Relaxed surfaces of La2Li3As3 (P63/mcm)

Miller indices refer to the conventional cell with roughly a = 7.9 Å, c = 7.3 Å. A slab's termination, or an adsorbate's site, needn't be the most stable one. Unless it was free, the lattice is the bulk crystal's, which may come from another functional.

A (10-12) slab (24 As, 16 La and 24 Li atoms), relaxed in r2SCAN+rVV10 with the first 28 atoms held:
64
Lattice="7.6761 0 0 0 15.4486 0 0 0 28.3894" pbc="T T F"
Li 6.696 2.463 11.637
Li 4.819 10.188 11.637
La 0 5.817 11.938
La 3.838 13.542 11.938
Li 1.961 1.002 12.502
As 4.736 1.002 12.502
Li 1.877 8.726 12.502
As 6.778 8.726 12.502
La 3.838 3.91 13.066
La 0 11.635 13.066
Li 4.819 7.264 13.367
Li 6.696 14.989 13.367
As 2.368 6.535 13.799
As 1.47 14.259 13.799
As 6.206 5.196 14.591
As 5.308 12.92 14.591
Li 0.981 4.466 15.022
Li 2.858 12.191 15.022
La 3.838 0.096 15.323
La 0 7.82 15.323
As 2.94 3.005 15.887
Li 5.715 3.005 15.887
As 0.898 10.729 15.887
Li 5.799 10.729 15.887
La 3.838 5.913 16.452
La 0 13.638 16.452
Li 0.981 1.543 16.752
Li 2.858 9.267 16.752
Li 0.95 0.061 8.265
Li 2.888 7.785 8.265
As 6.527 1.258 8.437
As 4.987 8.982 8.437
La 7.601 3.843 8.713
La 3.913 11.568 8.713
Li 5.843 6.751 9.125
Li 5.671 14.475 9.125
As 0.868 6.736 9.181
As 2.97 14.461 9.181
La 3.984 1.797 9.702
La 7.53 9.522 9.702
Li 2.854 5.4 10.203
Li 0.984 13.124 10.203
As 5.298 4.551 10.416
As 6.216 12.276 10.416
As 1.526 3.236 11.154
As 2.312 10.961 11.154
As 6.15 0.77 17.235
As 5.364 8.495 17.235
As 1.46 7.179 17.974
As 2.378 14.904 17.974
Li 6.692 6.331 18.187
Li 4.823 14.055 18.187
La 3.692 2.209 18.687
La 0.146 9.934 18.687
As 4.706 4.994 19.208
As 6.808 12.719 19.208
Li 2.005 4.98 19.264
Li 1.833 12.704 19.264
La 0.075 0.163 19.676
La 3.763 7.887 19.676
As 1.149 2.749 19.952
As 2.689 10.473 19.952
Li 6.726 3.946 20.124
Li 4.788 11.67 20.124
